Relaxed point defects in GaSi3C3N (Pm)

Each is one defect in a periodic cell, named by the atoms that it adds and removes. Nearby atoms may have rearranged, and its site needn't be the most stable one. Unless it was free, the lattice is the bulk crystal's, which may come from another functional.

N in place of one Si atom (C24Ga8N9Si23, charge -1), loosely relaxed in r2SCAN:
64
Lattice="-5.0491 6.1846 -5.3647 -5.0491 -6.1846 -5.3647 -5.0952 6.1846 5.364" pbc="T T T"
C -8.352 1.761 -8.176
Si -10.128 1.594 -8.058
C -8.135 -1.443 -7.86
C -10.851 3.11 -7.218
Si -7.657 3.104 -7.203
N -7.385 -0.516 -6.858
C -7.995 -0.115 -5.51
Ga -5.055 -6.17 -5.366
Ga -10.05 0.007 -5.437
Ga -5.05 -0.031 -5.362
Ga -10.122 3.099 -5.373
C -8.108 3.105 -5.358
Ga -5.059 3.112 -5.367
C -8.122 6.184 -5.337
Si -7.559 1.515 -4.553
Si -7.563 -1.592 -4.437
N -10.833 1.533 -4.364
N -5.761 1.545 -4.364
Si -7.583 4.645 -4.44
Si -12.641 4.716 -4.369
N -5.817 -4.64 -4.344
N -5.761 -1.577 -4.332
N -10.838 4.652 -4.331
N -5.754 4.655 -4.32
C -8.275 1.518 -2.764
C -8.302 -1.542 -2.687
Si -5.115 -1.544 -2.668
C -3.223 -1.487 -2.69
Si -10.175 1.525 -2.701
Si -5.109 1.562 -2.691
C -3.212 1.571 -2.68
Si -10.207 4.604 -2.654
C -8.304 4.663 -2.694
Si -5.067 4.709 -2.641
Si -10.351 7.697 -2.644
C -8.377 7.714 -2.637
C -5.762 0.018 -1.879
C -10.814 3.047 -1.87
C -5.733 3.121 -1.897
C -5.771 6.227 -1.886
C -10.866 9.296 -1.866
Si -7.636 0.003 -1.799
Si -2.565 0.023 -1.791
Si -7.62 3.102 -1.847
C -11.05 6.061 -1.785
Si -7.642 6.196 -1.784
Si -7.672 9.289 -1.753
Si -2.533 3.086 -1.748
C -8.143 0.029 0.021
Ga -5.083 0.014 -0.002
Ga -10.123 3.068 0.003
C -8.115 3.116 -0.046
Ga -5.082 3.085 -0.001
C -8.142 6.204 0.024
C -3.073 3.059 0.051
C -8.146 9.325 0.096
Si -7.655 1.589 0.94
Si -7.608 4.651 0.91
Si -7.604 7.746 0.936
N -5.833 1.549 1.015
Si -2.57 1.53 0.959
N -5.788 4.658 1
Si -5.151 4.636 2.676
C -5.782 6.183 3.487

N in place of one Si atom (C24Ga8N9Si23, charge -3), loosely relaxed in r2SCAN:
64
Lattice="-5.0491 6.1846 -5.3647 -5.0491 -6.1846 -5.3647 -5.0952 6.1846 5.364" pbc="T T T"
C -8.419 -1.787 -8.255
C -8.342 1.726 -8.15
Si -10.12 1.562 -8.069
Si -7.641 -2.989 -7.168
C -10.831 3.09 -7.237
Si -7.653 3.084 -7.19
N -7.105 -0.519 -6.44
Ga -9.986 0.016 -5.488
C -7.904 0.02 -5.359
Ga -10.136 3.098 -5.371
C -8.124 3.118 -5.347
Si -7.517 -1.531 -4.466
Si -7.549 1.58 -4.451
Si -7.622 4.663 -4.454
N -5.821 -4.63 -4.364
N -10.832 1.543 -4.361
Si -12.711 4.634 -4.433
N -5.837 4.653 -4.386
N -5.723 -1.555 -4.307
N -5.741 1.587 -4.333
N -10.874 4.65 -4.336
C -8.288 -1.553 -2.696
Si -5.098 -1.551 -2.654
C -3.207 -1.508 -2.672
C -3.205 1.541 -2.663
Si -10.201 1.555 -2.698
C -8.303 1.553 -2.708
Si -5.094 1.577 -2.666
Si -5.102 4.619 -2.729
C -8.33 4.663 -2.693
C -8.361 7.698 -2.684
Si -10.247 4.657 -2.642
Si -10.325 7.697 -2.619
C -5.766 0.013 -1.879
C -10.853 3.086 -1.88
C -5.798 3.099 -1.869
C -5.774 6.187 -1.937
C -10.863 9.304 -1.879
Si -7.646 0.002 -1.81
Si -2.569 0.017 -1.797
Si -7.654 3.109 -1.804
Si -7.633 6.19 -1.797
Si -7.653 9.258 -1.82
C -10.944 6.136 -1.68
C -8.158 0.01 0.001
Ga -5.115 0.014 0.009
C -3.101 0.017 0.014
Ga -0.019 0.011 -0.01
Ga -10.148 3.099 -0.009
C -8.137 3.113 -0.007
Ga -5.085 3.099 -0.003
C -3.078 3.109 0.033
C -8.083 6.193 0.046
Ga -10.128 9.307 -0.014
C -8.123 9.258 -0.032
Ga -10.061 6.197 0.063
Si -2.581 1.554 0.923
Si -7.59 4.647 0.929
Si -7.597 7.747 0.935
N -5.84 1.549 1.03
Si -7.662 1.556 0.959
N -5.774 4.663 0.999
Si -5.134 4.64 2.666
C -5.785 6.191 3.477

N in place of one Si atom (C24Ga8N9Si23, charge -2, atomic moments summing to 0.6 μB), loosely relaxed in r2SCAN:
64
Lattice="-5.0491 6.1846 -5.3647 -5.0491 -6.1846 -5.3647 -5.0952 6.1846 5.364" pbc="T T T"
C -8.367 -1.704 -8.179
C -8.341 1.732 -8.154
Si -10.12 1.57 -8.065
Si -7.624 -3.014 -7.155
C -10.837 3.095 -7.233
Si -7.656 3.091 -7.195
N -7.144 -0.542 -6.514
Ga -10.006 0.01 -5.472
C -7.93 -0.008 -5.393
Ga -10.133 3.104 -5.373
C -8.123 3.119 -5.352
C -8.144 6.198 -5.35
Si -7.549 1.574 -4.48
Si -7.614 4.659 -4.454
N -5.822 -4.633 -4.356
Si -7.542 -1.555 -4.449
N -10.823 1.537 -4.368
Si -12.694 4.653 -4.428
N -5.818 4.653 -4.368
N -5.742 -1.558 -4.317
N -5.745 1.578 -4.341
N -10.869 4.656 -4.331
C -8.292 -1.548 -2.69
Si -5.105 -1.549 -2.659
C -3.213 -1.499 -2.681
Si -10.191 1.546 -2.699
C -8.292 1.541 -2.727
Si -5.098 1.571 -2.671
C -3.204 1.554 -2.675
Si -5.104 4.64 -2.709
C -8.322 4.663 -2.695
C -8.365 7.704 -2.673
Si -10.233 4.639 -2.646
Si -10.331 7.709 -2.625
C -5.766 0.013 -1.879
C -10.842 3.077 -1.877
C -5.782 3.102 -1.876
C -5.766 6.194 -1.918
C -10.865 9.307 -1.873
Si -7.644 0.004 -1.802
Si -2.568 0.023 -1.799
Si -7.646 3.104 -1.817
Si -7.634 6.192 -1.796
Si -7.658 9.265 -1.8
C -10.961 6.122 -1.697
C -8.157 0.015 0.007
Ga -5.106 0.014 0.004
Ga -0.019 0.014 -0.007
Ga -10.143 3.088 -0.004
C -8.131 3.112 -0.019
Ga -5.088 3.09 -0.001
C -3.081 3.097 0.034
C -8.095 6.195 0.035
Ga -10.139 9.307 -0.014
C -8.13 9.273 -0.002
Ga -10.072 6.187 0.068
Si -2.58 1.548 0.929
Si -7.593 4.646 0.921
Si -7.593 7.745 0.93
N -5.839 1.543 1.031
Si -7.662 1.562 0.956
N -5.774 4.663 0.998
Si -5.139 4.643 2.671
C -5.785 6.191 3.479

C in place of one Ga atom (C25Ga7N8Si24, charge +1), loosely relaxed in r2SCAN:
64
Lattice="-5.0491 6.1846 -5.3647 -5.0491 -6.1846 -5.3647 -5.0952 6.1846 5.364" pbc="T T T"
Si -10.133 1.487 -8.075
C -8.258 -1.541 -8.037
C -8.259 1.544 -8.036
C -10.8 3.048 -7.291
Si -7.592 0.001 -7.146
Si -7.608 3.092 -7.149
Ga -10.129 3.076 -5.363
Ga -10.105 0.001 -5.347
C -8.093 0.001 -5.329
C -8.089 3.11 -5.328
C -13.533 6.186 -5.331
C -8.173 6.185 -5.335
C -5.086 6.188 -5.331
N -5.657 -4.903 -4.514
Si -7.573 4.688 -4.469
N -5.658 4.904 -4.512
Si -7.577 -1.552 -4.429
Si -7.576 1.555 -4.429
Si -12.733 4.632 -4.438
N -10.906 4.656 -4.375
N -5.762 -1.573 -4.343
N -10.841 1.508 -4.267
N -5.761 1.576 -4.343
C -8.288 -1.557 -2.677
Si -5.12 -1.543 -2.669
C -3.203 -1.53 -2.659
Si -5.12 1.546 -2.669
C -3.202 1.532 -2.659
C -8.288 1.561 -2.677
Si -10.194 4.65 -2.705
C -8.271 4.649 -2.707
Si -5.083 4.701 -2.71
Si -10.194 7.723 -2.705
C -8.271 7.723 -2.707
Si -10.166 1.558 -2.595
C -5.822 0.001 -1.852
C -10.83 3.115 -1.874
C -5.75 3.139 -1.926
C -10.818 6.186 -1.88
C -5.756 6.186 -1.858
C -10.831 9.257 -1.873
Si -7.719 0.002 -1.785
Si -7.627 3.112 -1.8
Si -2.558 3.095 -1.785
Si -7.632 6.186 -1.785
Si -7.627 9.26 -1.801
Si -2.55 0.001 -1.726
Ga -5.103 0.002 -0.012
Ga -10.123 3.069 -0.028
C -8.12 3.113 0.024
Ga -5.08 3.111 0.003
C -3.039 3.077 0.036
Ga -10.136 6.186 -0.008
C -8.128 6.185 0.032
Ga -10.123 9.303 -0.028
C -8.12 9.259 0.024
Si -2.525 1.499 0.896
Si -7.684 1.556 0.927
Si -7.603 7.718 0.949
N -5.857 1.532 0.99
Si -7.602 4.654 0.95
N -5.791 4.68 1.098
Si -5.117 4.63 2.77
C -5.687 6.186 3.839

Ga in place of one N atom (C24Ga9N7Si24, charge +2), loosely relaxed in r2SCAN:
64
Lattice="-5.0491 6.1846 -5.3647 -5.0491 -6.1846 -5.3647 -5.0952 6.1846 5.364" pbc="T T T"
C -8.258 -1.533 -8.047
Si -10.235 1.548 -8.001
C -8.394 1.548 -7.97
C -10.806 3.12 -7.223
Si -7.65 0.023 -7.149
Si -12.642 3.138 -7.117
Si -7.648 3.074 -7.148
Ga -9.925 5.953 -5.549
Ga -5.137 -3.065 -5.404
Ga -10.112 0.02 -5.367
Ga -10.112 3.073 -5.367
C -13.305 6.143 -5.368
C -8.02 6.156 -5.354
C -8.107 0.004 -5.329
Ga -5.03 -0.009 -5.304
C -8.108 3.091 -5.328
Ga -5.029 3.106 -5.305
Si -7.57 -1.522 -4.426
N -10.844 1.548 -4.355
Si -7.587 1.548 -4.429
Si -7.567 4.615 -4.425
Si -12.681 4.667 -4.442
N -10.85 4.686 -4.359
N -5.793 -4.637 -4.334
N -5.778 -1.526 -4.344
N -5.774 1.548 -4.344
N -5.776 4.621 -4.339
C -8.286 -1.553 -2.687
Si -5.103 -1.558 -2.695
C -3.208 -1.556 -2.683
Si -10.175 1.549 -2.694
C -8.286 1.548 -2.684
Si -5.111 1.547 -2.676
C -3.218 1.547 -2.68
Si -10.168 4.642 -2.698
C -8.285 4.649 -2.687
Si -5.102 4.653 -2.69
C -8.171 7.733 -2.598
Si -9.939 7.737 -2.257
C -5.778 -0.001 -1.896
C -10.831 3.099 -1.922
C -5.777 3.093 -1.891
C -10.844 6.205 -1.898
C -5.757 6.16 -1.858
C -10.843 9.266 -1.891
Si -7.668 0.005 -1.782
Si -2.532 -0.002 -1.826
Si -7.667 3.091 -1.782
Si -2.537 3.097 -1.824
Si -7.594 6.143 -1.752
Ga -4.893 3.31 -0.169
Ga -0.088 -0.024 -0.038
C -8.257 3.139 -0.004
C -2.981 3.121 0.013
C -8.129 6.18 0.043
C -8.129 9.285 0.043
Si -2.545 1.547 0.935
Si -8.022 1.552 0.939
Si -7.63 4.614 0.923
Si -7.604 7.733 0.931
N -5.802 4.596 1.006
Ga -5.871 1.515 1.056
Si -5.119 4.639 2.667
C -5.778 6.183 3.442

Ga in place of one N atom (C24Ga9N7Si24, charge +4), loosely relaxed in r2SCAN:
64
Lattice="-5.0491 6.1846 -5.3647 -5.0491 -6.1846 -5.3647 -5.0952 6.1846 5.364" pbc="T T T"
C -8.245 -1.54 -8.034
C -8.345 1.546 -7.963
Si -10.233 1.547 -7.838
Si -7.571 -3.093 -7.19
C -10.817 3.129 -7.195
Si -7.612 0.001 -7.141
Si -12.666 3.127 -7.119
Si -7.613 3.092 -7.142
Ga -9.925 5.993 -5.462
Ga -5.176 -2.937 -5.445
Ga -5.173 6.029 -5.447
Ga -10.094 0.017 -5.342
C -8.089 0 -5.33
Ga -10.095 3.077 -5.341
C -8.09 3.094 -5.331
C -13.166 6.232 -5.31
C -7.987 6.175 -5.329
Si -7.547 -1.503 -4.405
Si -7.562 1.547 -4.439
Si -12.64 4.641 -4.412
Si -7.548 4.598 -4.407
N -10.821 4.668 -4.354
N -5.565 -4.637 -4.314
N -5.744 -1.496 -4.319
N -10.827 1.547 -4.341
N -5.756 1.547 -4.336
N -5.747 4.591 -4.32
Si -5.083 -1.553 -2.661
C -8.272 -1.544 -2.671
C -3.197 -1.549 -2.668
Si -10.147 1.547 -2.695
C -8.264 1.546 -2.688
Si -5.082 1.546 -2.682
C -3.196 1.548 -2.674
C -8.27 4.638 -2.671
Si -5.082 4.648 -2.662
Si -10.152 4.652 -2.697
C -8.217 7.731 -2.659
Si -10.066 7.731 -2.486
C -5.748 0.012 -1.855
C -10.803 3.101 -1.925
C -5.747 3.082 -1.855
C -10.825 6.192 -1.893
C -10.827 9.271 -1.894
Si -7.639 0.011 -1.808
Si -2.524 0.003 -1.823
Si -7.64 3.082 -1.81
C -5.767 6.149 -1.831
Si -7.616 6.151 -1.753
Ga -4.866 3.293 -0.101
C -2.932 3.104 0.035
Ga -10.11 6.218 0.022
C -8.118 6.173 0.044
Ga -10.111 9.245 0.021
C -8.119 9.289 0.044
C -8.115 3.046 0.055
Ga -6.505 1.561 0.525
Si -2.502 1.546 0.943
Si -7.588 7.731 0.934
Si -8.742 1.545 0.979
Si -7.593 4.637 0.955
N -5.772 4.611 1.009
Si -5.105 4.627 2.667
C -5.757 6.178 3.441

Ga in place of one N atom (C24Ga9N7Si24, charge -2), loosely relaxed in r2SCAN:
64
Lattice="-5.0491 6.1846 -5.3647 -5.0491 -6.1846 -5.3647 -5.0952 6.1846 5.364" pbc="T T T"
C -8.257 -1.528 -8.05
Si -10.208 1.547 -8.022
C -8.348 1.546 -7.994
Si -7.585 -3.076 -7.175
C -10.807 3.105 -7.219
Si -7.606 0.013 -7.137
Si -7.605 3.08 -7.137
Ga -10.019 5.997 -5.494
Ga -5.129 -3.081 -5.404
Ga -10.112 0.023 -5.363
Ga -10.112 3.071 -5.362
C -13.305 6.134 -5.371
C -8.021 6.131 -5.378
C -8.113 0.011 -5.317
Ga -5.04 -0.033 -5.306
C -8.113 3.083 -5.317
Ga -5.038 3.128 -5.306
Si -7.565 -1.538 -4.436
N -10.856 1.547 -4.352
Si -7.575 1.548 -4.425
Si -7.567 4.633 -4.436
Si -12.66 4.654 -4.443
N -5.811 -4.638 -4.336
N -5.777 -1.577 -4.324
N -5.769 1.548 -4.333
N -10.865 4.552 -4.338
N -5.78 4.672 -4.324
C -8.296 -1.567 -2.691
Si -5.106 -1.565 -2.688
C -3.207 -1.562 -2.684
Si -10.18 1.547 -2.701
C -8.283 1.547 -2.68
Si -5.125 1.547 -2.654
C -3.221 1.547 -2.669
Si -10.194 4.656 -2.687
C -8.296 4.661 -2.69
Si -5.107 4.659 -2.688
C -8.203 7.732 -2.585
Si -10.091 7.731 -2.448
C -5.778 -0.043 -1.958
C -5.776 3.137 -1.957
C -10.827 3.081 -1.923
C -5.758 6.174 -1.854
Si -7.648 -0.017 -1.786
Si -2.536 -0.015 -1.81
Si -7.648 3.111 -1.785
C -10.832 6.137 -1.76
Si -7.615 6.178 -1.754
C -10.83 9.325 -1.76
Si -7.614 9.285 -1.755
Ga -4.968 3.283 -0.129
Ga -0.079 -0.01 -0.038
C -8.258 3.145 -0.007
C -2.97 3.148 -0.013
C -8.136 6.185 0.053
C -8.135 9.278 0.053
Si -7.837 1.548 0.905
Ga -5.701 1.549 0.911
Si -2.609 1.548 0.934
Si -7.611 4.625 0.922
Si -7.608 7.732 0.938
N -5.817 4.728 1.027
Si -5.144 4.623 2.678
C -5.777 6.197 3.442

Ga in place of one N atom (C24Ga9N7Si24, charge -4), loosely relaxed in r2SCAN:
64
Lattice="-5.0491 6.1846 -5.3647 -5.0491 -6.1846 -5.3647 -5.0952 6.1846 5.364" pbc="T T T"
C -8.331 -1.539 -7.989
Si -10.217 1.529 -7.987
C -8.351 1.527 -7.987
C -10.849 3.06 -7.232
Si -7.631 -0.005 -7.107
Si -7.612 3.065 -7.133
Ga -9.89 5.754 -5.626
Ga -10.081 3.308 -5.403
C -13.338 6.097 -5.358
Ga -5.103 -3.114 -5.329
Ga -10.133 0.027 -5.336
C -8.131 -0.006 -5.289
Ga -5.047 -0.048 -5.264
C -8.078 3.051 -5.317
Ga -5.079 3.11 -5.341
Si -7.601 4.644 -4.458
Si -7.559 -1.553 -4.415
Si -7.576 1.534 -4.416
N -10.855 1.557 -4.354
Si -12.739 4.598 -4.383
N -5.781 -4.656 -4.288
N -5.772 -1.6 -4.29
N -5.77 1.553 -4.346
N -5.795 4.643 -4.308
N -11.097 4.335 -4.071
C -8.299 -1.584 -2.681
C -3.21 -1.565 -2.669
Si -10.194 1.549 -2.703
C -8.303 1.547 -2.672
Si -5.135 1.553 -2.668
C -3.221 1.557 -2.676
C -8.336 4.649 -2.689
Si -5.149 4.646 -2.655
Si -5.115 -1.565 -2.599
Si -10.261 4.607 -2.612
C -8.227 7.714 -2.587
Si -10.122 7.685 -2.487
C -5.831 0.009 -2.052
C -5.794 3.121 -1.929
Si -7.657 -0.023 -1.78
Si -2.51 0.007 -1.814
C -10.831 3.027 -1.806
Si -7.662 3.097 -1.777
Si -2.544 3.097 -1.776
C -5.788 6.16 -1.826
C -10.843 9.296 -1.814
C -10.855 6.121 -1.705
Si -7.644 6.169 -1.746
Si -7.636 9.263 -1.746
Ga -4.999 3.156 -0.072
C -2.827 0.019 -0.03
Ga -0.118 -0.026 -0.044
C -8.231 3.117 0.023
C -2.986 3.136 0.02
C -8.197 9.255 0.038
C -8.141 6.171 0.072
Ga -5.662 1.278 0.842
Si -7.806 1.496 0.918
Si -2.562 1.55 0.941
Si -7.612 4.608 0.94
Si -7.594 7.745 0.937
N -5.814 4.669 1.014
Si -5.141 4.601 2.662
C -5.757 6.168 3.405

Ga in place of one N atom (C24Ga9N7Si24, charge +3, atomic moments summing to 0.6 μB), loosely relaxed in r2SCAN:
64
Lattice="-5.0491 6.1846 -5.3647 -5.0491 -6.1846 -5.3647 -5.0952 6.1846 5.364" pbc="T T T"
C -8.246 -1.536 -8.035
C -8.36 1.547 -7.927
Si -10.234 1.547 -7.845
Si -7.573 -3.092 -7.189
C -10.826 3.128 -7.199
Si -7.611 -0.007 -7.122
Si -7.611 3.101 -7.122
Ga -5.157 -2.961 -5.453
Ga -5.158 6.054 -5.453
Ga -10.1 0.001 -5.347
C -8.098 -0.003 -5.316
Ga -10.1 3.093 -5.347
C -8.098 3.097 -5.316
C -13.146 6.231 -5.307
C -7.995 6.176 -5.338
Si -7.554 -1.517 -4.408
Si -7.565 1.547 -4.434
Si -12.634 4.647 -4.41
Si -7.554 4.611 -4.408
N -10.816 4.693 -4.36
N -5.559 -4.637 -4.319
N -5.75 -1.529 -4.334
N -10.825 1.547 -4.349
N -5.759 1.547 -4.35
N -5.751 4.624 -4.333
Si -5.088 -1.562 -2.683
C -3.197 -1.554 -2.671
C -8.275 -1.544 -2.668
Si -10.145 1.547 -2.704
C -8.262 1.547 -2.682
Si -5.089 1.547 -2.7
C -3.197 1.547 -2.677
C -8.274 4.638 -2.667
Si -10.156 4.665 -2.694
Si -5.087 4.656 -2.682
C -8.25 7.732 -2.661
Si -10.143 7.732 -2.523
C -5.742 -0.009 -1.915
C -10.803 3.099 -1.935
C -5.741 3.103 -1.915
Si -7.62 0.014 -1.804
Si -2.523 0.002 -1.824
Si -7.62 3.08 -1.804
C -10.826 6.173 -1.842
Si -7.628 6.158 -1.758
C -5.777 6.15 -1.834
C -10.827 9.291 -1.841
Si -7.629 9.305 -1.758
Ga -4.894 -0.14 -0.153
Ga -4.893 3.235 -0.154
C -2.947 3.103 0.026
Ga -10.112 6.203 0.029
C -8.115 6.173 0.049
Ga -10.113 9.261 0.029
C -8.115 9.29 0.049
C -8.098 3.048 0.058
Ga -6.397 1.548 0.732
Si -2.521 1.547 0.943
Si -7.586 7.732 0.935
Si -8.673 1.547 0.994
Si -7.585 4.632 0.954
N -5.767 4.585 1.005
Si -5.108 4.614 2.671
C -5.754 6.18 3.431

Ga in place of one N atom (C24Ga9N7Si24, charge +1, atomic moments summing to 0.7 μB), loosely relaxed in r2SCAN:
64
Lattice="-5.0491 6.1846 -5.3647 -5.0491 -6.1846 -5.3647 -5.0952 6.1846 5.364" pbc="T T T"
C -8.258 -1.53 -8.044
Si -10.228 1.547 -7.994
C -8.381 1.549 -7.961
Si -7.582 -3.085 -7.188
C -10.811 3.118 -7.218
Si -7.633 0.018 -7.135
Si -12.654 3.123 -7.115
Si -7.632 3.082 -7.131
Ga -5.129 -3.078 -5.407
Ga -10.114 0.009 -5.359
Ga -10.117 3.086 -5.362
C -13.304 6.141 -5.368
C -8.018 6.153 -5.36
C -8.113 0.002 -5.318
Ga -5.032 -0.019 -5.312
C -8.117 3.092 -5.315
Ga -5.031 3.12 -5.302
Si -7.568 -1.53 -4.423
N -10.844 1.547 -4.355
Si -7.585 1.548 -4.428
Si -7.569 4.622 -4.421
Si -12.675 4.667 -4.44
N -10.848 4.702 -4.36
N -5.795 -4.639 -4.329
N -5.777 -1.557 -4.347
N -5.774 1.549 -4.35
N -5.781 4.646 -4.328
C -8.289 -1.559 -2.684
Si -5.107 -1.568 -2.706
C -3.208 -1.559 -2.681
C -8.284 1.548 -2.681
Si -5.116 1.545 -2.691
C -3.219 1.547 -2.677
Si -10.172 1.552 -2.698
Si -10.174 4.664 -2.689
C -8.289 4.654 -2.682
Si -5.107 4.662 -2.691
C -8.198 7.735 -2.594
Si -10.023 7.758 -2.345
C -5.78 -0.019 -1.945
C -10.825 3.1 -1.927
C -5.776 3.103 -1.92
Si -7.663 -0.003 -1.786
Si -2.529 -0.004 -1.825
Si -7.661 3.095 -1.783
C -10.836 6.183 -1.832
C -5.763 6.163 -1.848
C -10.838 9.31 -1.803
Si -7.608 6.159 -1.749
Ga -4.885 -0.204 -0.23
Ga -4.891 3.288 -0.196
Ga -0.088 -0.02 -0.039
C -8.243 3.128 0.001
C -2.976 3.121 0.008
C -8.126 6.176 0.054
C -8.125 9.284 0.054
Si -2.555 1.546 0.944
Si -7.623 4.609 0.927
Si -7.605 7.731 0.935
Si -7.982 1.541 0.952
Ga -5.828 1.507 0.977
N -5.798 4.578 1.011
Si -5.126 4.626 2.682
C -5.775 6.191 3.437

Ga in place of one N atom (C24Ga9N7Si24, charge -1, atomic moments summing to 0.7 μB), loosely relaxed in r2SCAN:
64
Lattice="-5.0491 6.1846 -5.3647 -5.0491 -6.1846 -5.3647 -5.0952 6.1846 5.364" pbc="T T T"
C -8.257 -1.529 -8.047
Si -10.212 1.547 -8.008
C -8.356 1.546 -7.983
Si -7.584 -3.08 -7.18
C -10.805 3.111 -7.213
Si -7.611 0.013 -7.132
Si -12.658 3.105 -7.112
Si -7.611 3.081 -7.132
Ga -5.128 -3.082 -5.406
Ga -10.114 0.01 -5.356
Ga -10.115 3.084 -5.356
C -13.304 6.136 -5.372
C -8.029 6.146 -5.368
C -8.115 0.006 -5.314
Ga -5.036 -0.034 -5.306
C -8.116 3.088 -5.314
Ga -5.036 3.129 -5.305
Si -7.57 -1.538 -4.429
N -10.85 1.547 -4.354
Si -7.58 1.547 -4.427
Si -7.571 4.633 -4.428
Si -12.665 4.661 -4.441
N -5.804 -4.638 -4.331
N -5.781 -1.58 -4.33
N -5.772 1.548 -4.344
N -10.854 4.628 -4.35
N -5.784 4.674 -4.328
C -8.294 -1.567 -2.686
Si -5.108 -1.57 -2.698
C -3.207 -1.562 -2.682
Si -10.178 1.548 -2.7
C -8.285 1.547 -2.681
Si -5.125 1.547 -2.679
C -3.222 1.547 -2.672
Si -10.188 4.664 -2.683
C -8.295 4.661 -2.686
Si -5.109 4.664 -2.697
C -8.194 7.732 -2.578
Si -10.072 7.735 -2.414
C -5.781 -0.035 -1.966
C -5.779 3.129 -1.963
C -10.828 3.087 -1.927
Si -7.654 -0.013 -1.789
Si -2.536 -0.01 -1.815
Si -7.654 3.107 -1.788
C -10.831 6.143 -1.765
C -5.757 6.168 -1.848
C -10.83 9.324 -1.762
Si -7.61 6.174 -1.748
Ga -4.944 -0.17 -0.188
Ga -4.941 3.267 -0.186
Ga -0.08 -0.01 -0.041
C -8.253 3.14 -0.007
C -2.978 3.134 -0.004
C -8.13 6.18 0.059
C -8.129 9.282 0.058
Si -7.885 1.545 0.917
Ga -5.74 1.549 0.948
Si -2.586 1.547 0.947
Si -7.615 4.616 0.925
Si -7.607 7.731 0.938
N -5.805 4.652 1.016
Si -5.139 4.616 2.683
C -5.779 6.193 3.438

Ga in place of one C atom (C23Ga9N8Si24, charge -1), relaxed in r2SCAN:
64
Lattice="-5.0491 6.1846 -5.3647 -5.0491 -6.1846 -5.3647 -5.0952 6.1846 5.364" pbc="T T T"
C -8.263 -1.6 -7.967
Si -10.166 1.558 -8.038
C -8.262 1.601 -7.967
Si -7.608 0.001 -7.167
C -10.811 3.108 -7.232
Si -7.603 3.127 -7.118
Ga -10.1 0.001 -5.371
Ga -10.103 3.071 -5.378
Ga -13.274 6.185 -5.352
Ga -10.205 6.185 -5.359
Ga -5.314 6.185 -5.36
C -8.096 0 -5.349
C -8.116 3.117 -5.341
C -8.149 6.185 -5.321
Si -7.579 -1.572 -4.48
Si -7.579 1.573 -4.48
N -5.773 -1.556 -4.363
N -10.843 1.536 -4.354
N -5.773 1.558 -4.363
Si -7.638 4.631 -4.404
N -5.86 -4.591 -4.298
Si -12.586 4.451 -4.323
N -10.772 4.569 -4.297
N -5.86 4.593 -4.297
C -8.294 -1.59 -2.774
C -8.294 1.591 -2.774
Si -5.1 -1.555 -2.702
C -3.218 -1.55 -2.687
Si -10.188 1.537 -2.687
Si -5.1 1.556 -2.702
C -3.218 1.551 -2.687
Si -5.117 4.628 -2.673
Si -10.161 4.623 -2.639
C -8.287 4.643 -2.641
Si -10.16 7.748 -2.639
C -8.287 7.728 -2.641
Si -7.584 0.001 -2.03
C -5.705 0.001 -1.939
C -10.82 3.071 -1.851
C -5.762 3.078 -1.867
C -10.827 6.185 -1.878
C -5.747 6.185 -1.87
C -10.82 9.299 -1.851
Si -2.606 0 -1.796
Si -7.631 3.083 -1.776
Si -2.554 3.058 -1.754
Si -7.625 6.185 -1.768
Si -7.631 9.287 -1.776
Ga -10.123 3.057 0.014
Ga -5.053 3.114 -0.013
C -3.067 3.069 0.024
C -8.122 3.183 0.042
Ga -10.144 6.185 -0.003
C -8.135 6.185 0.037
C -8.122 9.187 0.042
Ga -10.123 9.314 0.013
Si -7.6 4.679 0.932
Si -7.6 7.691 0.932
Si -2.589 1.555 0.961
Si -7.536 1.734 1.042
N -5.794 4.651 1.01
N -5.723 1.618 1.068
Si -5.139 4.648 2.677
C -5.857 6.185 3.433

Ga in place of one Si atom (C24Ga9N8Si23, charge -1), relaxed in r2SCAN:
64
Lattice="-5.0491 6.1846 -5.3647 -5.0491 -6.1846 -5.3647 -5.0952 6.1846 5.364" pbc="T T T"
C -8.269 -1.541 -8.044
Si -10.168 1.545 -8.017
C -8.317 1.547 -7.93
C -10.822 3.1 -7.229
Si -7.627 0.015 -7.137
Si -7.625 3.077 -7.136
Ga -5.052 0.001 -5.366
Ga -10.123 3.098 -5.364
Ga -5.052 3.093 -5.365
C -13.225 6.09 -5.389
C -8.114 -0.011 -5.312
C -8.114 3.103 -5.313
C -8.099 6.181 -5.345
Si -7.589 -1.557 -4.43
Si -7.595 1.547 -4.425
Si -12.671 4.633 -4.447
Si -7.587 4.648 -4.431
N -5.768 -4.639 -4.336
N -5.784 -1.542 -4.339
N -10.851 1.545 -4.346
N -5.785 1.547 -4.341
N -10.855 4.64 -4.344
N -5.782 4.635 -4.334
C -8.3 -1.562 -2.694
C -3.224 -1.555 -2.68
Si -5.123 -1.545 -2.674
Si -10.193 1.546 -2.679
C -8.296 1.545 -2.675
Si -5.127 1.546 -2.674
C -3.227 1.545 -2.678
Si -10.195 4.643 -2.681
Si -5.118 4.638 -2.671
C -8.297 4.655 -2.694
Si -10.171 7.732 -2.686
C -8.275 7.73 -2.665
C -5.767 0 -1.872
C -10.841 3.092 -1.884
C -5.767 3.093 -1.872
C -10.84 6.187 -1.871
C -5.774 6.176 -1.864
C -10.839 9.274 -1.869
Si -7.649 -0.02 -1.785
Si -2.568 -0.006 -1.793
Si -7.65 3.11 -1.785
Si -2.566 3.094 -1.793
Si -7.641 6.185 -1.777
Si -7.641 9.276 -1.78
Ga -5.066 0.008 -0.001
Ga -10.145 3.103 -0.011
Ga -5.066 3.085 0
C -3.05 3.095 0.019
C -8.176 3.186 -0.023
C -8.139 6.201 0.04
Ga -5.073 6.177 0
C -8.138 9.261 0.038
Ga -10.145 12.356 -0.01
Ga -7.638 1.545 0.932
Si -2.534 1.546 0.932
Si -7.623 4.644 0.918
Si -7.614 7.731 0.933
N -5.659 1.546 1.017
N -5.807 4.637 1.021
Si -5.148 4.633 2.684
C -5.794 6.184 3.482
